Trigonal SrZrSeO6 from first principles

SrZrSeO6 was built from SrZrTeO6 (P312; itself a constructed crystal) by replacing Te by Se.

How was it computed?
We optimised the atoms and lattice with plane-wave HSE06 in VASP, keeping the symmetry. We then ran RPA@r2SCAN (VASP) on the result. For comparison we relaxed it with r2SCAN (VASP).

Computing times, on virtual CPUs of a shared Intel Xeon server
Method | k-points | One run
HSE06 (VASP) | 3×3×3 | 5.6 min on 6 CPUs
r2SCAN (VASP) | 6×6×5 | 1.9 min on 1 CPU
SCAN (VASP) | 6×6×5 | 3.3 min on 1 CPU
TASK (VASP) | 6×6×5 | 1.9 min on 1 CPU
DD-r2SCANH (VASP) | 3×3×3 | 5 min on 4 CPUs
RPA@r2SCAN (VASP) | n/a | 41 min on 16 CPUs
One run is the wall time to compute the 9-atom cell from scratch, at fixed geometry with those k-points, plus any analysis of its bands, orbitals and charges, which differs between methods. One run of DD-r2SCANH (VASP) leaves out the run for its permittivity. Semilocal runs correct the energies, forces and stresses of HSE06 (VASP) for a coarse k-mesh, and a single run's time leaves them out. The RPA's time for a cell covers about twenty starts of its program, on the primitive cell and several k-meshes, which count as one run.

The RPA's numerical error is about 5 meV per atom in a crystal with a clear gap and 15 in one without, or at times three times that, so it doesn't resolve smaller differences. The HSE06 k-mesh is coarse, which can put its gap about 0.05 eV off.

Where are the atoms?
The crystal is trigonal (P312). Its primitive cell in POSCAR format:
SrZrSeO6
1.0
5.2397 0 0
-2.6199 4.5377 0
0 0 5.2792
O Sr Zr Se
6 1 1 1
Direct
0.3988 0.0414 0.6955
0.9586 0.3574 0.6955
0.6426 0.6012 0.6955
0.9586 0.6012 0.3045
0.6426 0.0414 0.3045
0.3988 0.3574 0.3045
0 0 0
0.3333 0.6667 0.5
0.6667 0.3333 0.5

What does the calculation predict?
Band gap (eV): HSE06 gives 3.92, r2SCAN gives 2.56
Formation energy (eV/atom): HSE06 gives −2.186, r2SCAN gives −2.308, RPA@r2SCAN gives −2.271
Volume per atom (Å³): HSE06 gives 13.95, r2SCAN gives 14.01
Harmonic-mean electron mass (m_e): r2SCAN gives 0.596

In HSE06 the conduction edge is mainly Zr d, O p and Se s. TASK in the program VASP disagrees on the harmonic-mean electron mass, giving 0.808 m_e. The hybrid DD-r2SCANH in the program VASP disagrees on the band gap, giving 5.09 eV.

What is known of its stability?
At 0 K, the machine-learned potential PET-OMat-S finds no imaginary vibration in a supercell of 72 atoms.